Relaxed surfaces of Sn6Ti9C8Ta3 (Pm)

Miller indices refer to the conventional cell with roughly a = 5.5 Å, b = 3.2 Å, c = 21.3 Å, beta = 90.0°. A slab's termination, or an adsorbate's site, needn't be the most stable one. Unless it was free, the lattice is the bulk crystal's, which may come from another functional.

A (001) slab (8 C, 6 Sn, 3 Ta and 9 Ti atoms), relaxed in r2SCAN with the first 14 atoms held:
26
Lattice="3.1709 0 0 0 5.4882 0 0 0 33.5106" pbc="T T F"
Ta 0 0.001 12.093
Ta 1.585 2.745 12.093
C 0 1.83 13.402
C 1.585 4.575 13.403
Ti 1.585 0.915 14.468
Ti 0 3.659 14.467
Sn 0 0 16.782
Sn 1.585 2.747 16.78
Ti 1.585 0.923 19.087
Ti 0 3.646 19.103
C 0 1.833 20.153
C 1.585 4.565 20.151
Ti 1.585 2.744 21.44
Ta 0 5.487 21.44
Sn 0 0 7.225
Sn 1.585 2.744 7.223
Ti 0 1.83 9.728
Ti 1.585 4.574 9.729
C 1.585 0.915 10.775
C 0 3.66 10.775
C 1.585 0.918 22.74
C 0 3.655 22.737
Ti 0 1.84 23.771
Ti 1.585 4.561 23.788
Sn 0 0.002 26.289
Sn 1.585 2.743 26.291

A (100) slab (16 C, 12 Sn, 6 Ta and 18 Ti atoms), relaxed in r2SCAN with the first 26 atoms held:
52
Lattice="3.1709 0 0 0 21.5085 0 0 0 28.6227" pbc="T T F"
C 1.585 3.381 12.026
Ti 1.585 7.073 12.027
Ti 1.585 14.489 12.011
C 1.585 18.141 12.015
Sn 0 0.001 12.938
Ta 0 4.69 12.941
Sn 0 9.333 12.939
Sn 0 12.233 12.943
Ta 0 16.851 12.936
Ti 1.585 2.315 13.854
C 1.585 6 13.856
C 1.585 15.559 13.857
Ti 1.585 19.205 13.861
C 0 3.381 14.77
Ti 0 7.073 14.771
Ti 0 14.51 14.776
C 0 18.137 14.77
Sn 1.585 0.002 15.685
Ta 1.585 4.69 15.685
Sn 1.585 9.332 15.684
Sn 1.585 12.23 15.678
Ti 1.585 16.851 15.681
Ti 0 2.315 16.598
C 0 5.999 16.6
C 0 15.56 16.59
Ti 0 19.188 16.584
Sn 0 0.002 7.352
Ti 1.585 2.33 8.58
Ti 1.585 19.174 8.581
C 0 3.496 9.266
C 0 18.066 9.294
Sn 1.585 -0.001 10.14
Ta 1.585 4.645 10.328
Ti 1.585 16.877 10.337
Ti 0 2.281 11.145
C 0 6.05 11.103
C 0 15.519 11.115
Ti 0 19.213 11.141
C 1.585 3.338 17.528
Ti 1.585 7.116 17.472
Ti 1.585 14.424 17.455
C 1.585 18.166 17.508
Ta 0 4.747 18.299
Ta 0 16.788 18.272
Sn 0 9.356 18.522
Sn 0 12.186 18.506
C 1.585 15.616 19.346
C 1.585 5.912 19.363
Ti 0 7.062 20.087
Ti 0 14.478 20.076
Sn 1.585 9.247 21.383
Sn 1.585 12.297 21.368

A (20-1) slab (32 C, 24 Sn, 12 Ta and 36 Ti atoms), relaxed in r2SCAN with the first 62 atoms held:
104
Lattice="3.1709 0 0 0 43.3673 0 0 0 30.053" pbc="T T F"
Sn 0 33.471 11.724
C 0 5.489 11.841
C 1.585 27.173 11.841
Ti 1.585 16.37 12.303
Ta 0 38.053 12.302
C 1.585 2.774 12.417
C 0 24.459 12.417
Ti 1.585 6.437 12.885
Sn 1.585 20.992 12.897
Ti 0 28.121 12.885
Sn 0 42.674 12.894
C 0 14.975 13.042
C 1.585 36.654 13.053
Ta 0 3.958 13.49
Ti 0 18.574 13.495
Ta 1.585 25.642 13.49
Ti 1.585 40.271 13.518
Ti 1.585 13.796 13.808
Ti 0 35.498 13.831
Ti 1.585 1.486 14.095
Sn 0 8.563 14.075
Ti 0 23.17 14.095
Sn 1.585 30.246 14.077
C 1.585 17.418 14.274
C 0 39.097 14.284
Sn 0 11.439 14.446
Sn 1.585 33.122 14.437
C 1.585 5.141 14.563
C 0 26.825 14.563
Ta 0 16.022 15.024
Ti 1.585 37.705 15.025
C 0 2.427 15.139
C 1.585 24.11 15.139
Ti 0 6.09 15.607
Sn 0 20.642 15.616
Ti 1.585 27.773 15.607
Sn 1.585 42.327 15.619
C 1.585 14.623 15.775
C 0 36.31 15.764
Ta 1.585 3.61 16.212
Ti 1.585 18.239 16.24
Ta 0 25.293 16.212
Ti 0 39.909 16.217
Ti 1.585 35.131 16.53
Ti 0 13.466 16.553
Ti 0 1.139 16.817
Sn 1.585 8.215 16.799
Ti 1.585 22.821 16.817
Sn 0 29.899 16.797
C 0 17.065 17.006
C 1.585 38.753 16.995
Sn 1.585 11.091 17.159
Sn 0 32.775 17.168
C 0 4.793 17.285
C 1.585 26.477 17.285
Ti 1.585 15.674 17.747
Ta 0 37.357 17.746
C 1.585 2.078 17.861
C 0 23.763 17.86
Ti 1.585 5.741 18.329
Sn 1.585 20.296 18.341
Ti 0 27.425 18.329
Sn 0 0.015 7.349
Ti 1.585 40.922 8.279
C 0 39.738 8.849
Ti 1.585 2.155 8.859
Ti 0 23.853 8.977
C 0 3.221 9.687
C 1.585 24.913 9.709
Ti 1.585 38.431 9.732
Sn 0 21.199 9.807
Sn 1.585 43.023 10.123
C 0 36.99 10.318
Ti 0 40.621 10.833
Ta 1.585 4.227 10.888
Ta 0 25.931 10.922
Ti 1.585 18.893 10.976
Ti 1.585 35.88 11.086
Sn 0 30.628 11.164
Ti 0 1.787 11.405
Ti 1.585 23.44 11.391
C 0 17.676 11.489
C 1.585 39.444 11.581
C 0 14.285 18.473
C 1.585 36.06 18.593
Ta 0 3.332 18.821
Ta 1.585 24.976 18.78
Ti 0 17.846 18.931
Ti 0 34.808 19.12
Ti 1.585 13.04 19.195
Sn 0 7.861 19.617
C 1.585 16.727 19.731
C 1.585 4.335 20.043
Sn 0 10.68 19.956
C 0 25.974 20.013
Sn 1.585 29.587 19.974
Sn 1.585 32.553 20.074
Ta 0 15.269 20.309
Ti 1.585 26.987 20.805
Ti 0 5.389 20.902
C 1.585 13.97 21.225
Ti 0 12.752 21.806
Sn 1.585 7.407 22.445
Sn 1.585 10.431 22.814

A (201) slab (32 C, 24 Sn, 12 Ta and 36 Ti atoms), relaxed in r2SCAN with the first 65 atoms held:
104
Lattice="3.1709 0 0 0 43.364 0 0 0 30.012" pbc="T T F"
Sn 0 21.338 11.687
Sn 1.585 43.023 11.69
C 0 5.723 11.838
C 1.585 27.405 11.838
Ti 0 2.068 12.302
Ta 0 16.717 12.274
Ti 1.585 23.749 12.303
Ti 1.585 38.399 12.275
Ti 1.585 6.903 12.61
Ti 0 28.585 12.61
Sn 0 12.136 12.865
Ti 1.585 19.169 12.894
Sn 1.585 33.816 12.857
Ti 0 40.832 12.875
C 1.585 3.24 13.077
C 0 24.923 13.076
Sn 0 9.26 13.229
Sn 1.585 30.941 13.23
C 0 37.234 13.341
C 1.585 15.551 13.352
Ta 0 4.655 13.818
Ta 1.585 26.337 13.818
C 0 18.225 13.931
C 1.585 39.908 13.919
Sn 0 0.002 14.409
Ti 0 14.627 14.396
Sn 1.585 21.687 14.412
Ti 1.585 36.286 14.378
C 1.585 6.07 14.56
C 0 27.752 14.56
Ti 1.585 2.414 15.025
Ti 1.585 17.064 14.997
Ti 0 24.096 15.024
Ta 0 38.746 14.996
Ti 0 7.25 15.332
Ti 1.585 28.931 15.332
Sn 1.585 12.48 15.579
Ti 0 19.496 15.598
Sn 0 34.165 15.588
Ti 1.585 41.197 15.616
C 0 3.587 15.798
C 1.585 25.268 15.799
Sn 1.585 9.606 15.952
Sn 0 31.288 15.951
C 0 15.899 16.063
C 1.585 37.58 16.074
Ta 1.585 5.001 16.54
Ta 0 26.683 16.54
C 1.585 18.573 16.641
C 0 40.254 16.653
Sn 1.585 0.352 17.134
Ti 1.585 14.95 17.1
Sn 0 22.031 17.131
Ti 0 36.655 17.118
C 0 6.416 17.282
C 1.585 28.098 17.282
Ti 0 2.761 17.746
Ta 0 17.41 17.718
Ti 1.585 24.442 17.747
Ti 1.585 39.092 17.719
Ti 1.585 7.596 18.055
Ti 0 29.278 18.054
Sn 0 12.829 18.31
Sn 1.585 34.509 18.301
Ti 0 41.525 18.32
Ti 1.585 18.471 7.799
C 0 17.468 8.539
Sn 1.585 21.138 8.595
Sn 0 42.68 8.895
Ti 1.585 16.421 9.733
Ti 1.585 1.754 9.788
Ti 0 23.452 9.791
Ti 0 18.875 10.207
C 0 3.01 10.3
C 1.585 24.694 10.297
Ti 1.585 40.529 10.351
C 0 15.184 10.639
Ta 1.585 4.275 11.222
C 1.585 17.897 11.235
Ta 0 25.959 11.223
C 0 39.47 11.162
Ti 1.585 14.286 11.655
C 1.585 3.885 18.542
C 0 25.561 18.544
Sn 0 9.995 18.763
Sn 1.585 31.668 18.792
C 0 37.925 18.763
C 1.585 16.355 18.873
Ta 0 5.372 19.135
Ta 1.585 27.041 19.125
C 1.585 40.643 19.345
Ti 0 15.267 19.697
Ti 1.585 36.894 19.809
C 1.585 6.654 20.061
C 0 28.312 20.052
Ta 0 39.382 20.252
Ti 0 7.896 20.618
Ti 1.585 29.534 20.628
Sn 1.585 13.246 21.178
Sn 0 34.763 21.482
C 1.585 38.381 21.479
Sn 1.585 10.242 21.604
Sn 0 31.789 21.654
Ti 0 37.366 22.268

A (10-1) slab (16 C, 12 Sn, 6 Ta and 18 Ti atoms), relaxed in r2SCAN with the first 21 atoms held:
52
Lattice="3.1709 0 0 0 22.1992 0 0 0 27.6" pbc="T T F"
Ti 0 19.051 11.608
Sn 0 11.854 11.678
Ti 0 6.402 12.174
C 1.585 17.808 12.239
Ta 1.585 3.867 12.47
Ti 0 1.34 12.767
Ta 0 16.331 12.813
C 1.585 14.85 13.386
Sn 1.585 8.365 13.617
C 0 4.909 13.68
C 1.585 2.145 13.919
Ti 0 13.607 14.017
Sn 0 20.843 13.967
Sn 1.585 11.175 14.327
Ti 1.585 18.382 14.291
Ti 1.585 5.722 14.833
C 0 17.123 14.908
Ta 0 3.187 15.129
Ti 1.585 0.66 15.426
Ti 1.585 15.651 15.472
C 0 14.176 16.035
Ti 0 2.66 7.791
Sn 0 22.105 8.236
C 1.585 3.634 8.64
Ti 1.585 19.628 9.14
C 0 18.387 9.547
Ta 0 4.482 9.973
Ti 1.585 1.961 10.116
Ti 1.585 16.997 10.29
C 0 15.506 10.714
Sn 0 9.099 10.784
C 1.585 5.622 11.04
Sn 1.585 21.547 11.214
C 0 2.824 11.286
Ti 1.585 14.317 11.346
C 1.585 4.229 16.33
Sn 0 7.649 16.443
C 0 1.437 16.551
Ti 1.585 12.856 16.601
Sn 1.585 20.184 16.792
Ti 0 17.672 16.912
Sn 0 10.421 17.1
Ti 0 5.073 17.513
Ta 1.585 2.554 17.625
C 1.585 16.461 17.563
Ta 0 14.951 17.964
C 1.585 13.563 18.718
C 0 3.379 18.975
Ti 0 12.298 19.167
Sn 1.585 6.982 19.473
Ti 1.585 4.284 19.888
Sn 1.585 9.951 19.945

A (101) slab (16 C, 12 Sn, 6 Ta and 18 Ti atoms), relaxed in r2SCAN with the first 21 atoms held:
52
Lattice="3.1709 0 0 0 22.196 0 0 0 27.5834" pbc="T T F"
Ti 1.585 1.115 11.619
Sn 1.585 8.367 11.658
Ti 1.585 13.812 12.141
C 0 2.375 12.243
Ta 0 16.329 12.453
Ta 1.585 3.869 12.806
Ti 1.585 18.838 12.768
C 0 5.364 13.369
Sn 0 11.855 13.602
C 1.585 15.304 13.666
C 0 18.029 13.913
Ti 1.585 6.63 13.991
Sn 1.585 21.524 13.965
Ti 0 1.794 14.278
Sn 0 9.045 14.315
Ti 0 14.515 14.815
C 1.585 3.052 14.903
Ti 1.585 17.007 15.113
Ti 0 19.495 15.411
Ta 0 4.547 15.465
C 1.585 6.042 16.028
Ti 1.585 17.493 7.789
Sn 1.585 20.251 8.226
C 0 16.592 8.647
Ti 0 0.523 9.141
C 1.585 1.812 9.502
Ti 1.585 15.706 9.974
Ti 0 18.198 10.129
Ta 0 3.171 10.268
C 1.585 4.712 10.676
Sn 1.585 11.118 10.747
C 0 14.614 11.031
Sn 0 20.82 11.213
Ti 0 5.894 11.33
C 1.585 17.365 11.275
C 0 15.981 16.3
Sn 1.585 12.549 16.414
C 1.585 18.713 16.523
Ti 0 7.35 16.602
Sn 0 22.192 16.786
Ti 1.585 2.513 16.937
Sn 1.585 9.782 17.1
Ti 1.585 15.112 17.478
C 0 3.722 17.59
Ta 0 17.619 17.592
Ta 1.585 5.26 17.982
C 0 6.64 18.727
C 1.585 16.794 18.951
Ti 1.585 7.913 19.168
Sn 0 13.209 19.441
Sn 0 10.257 19.947
Ti 0 15.9 19.869
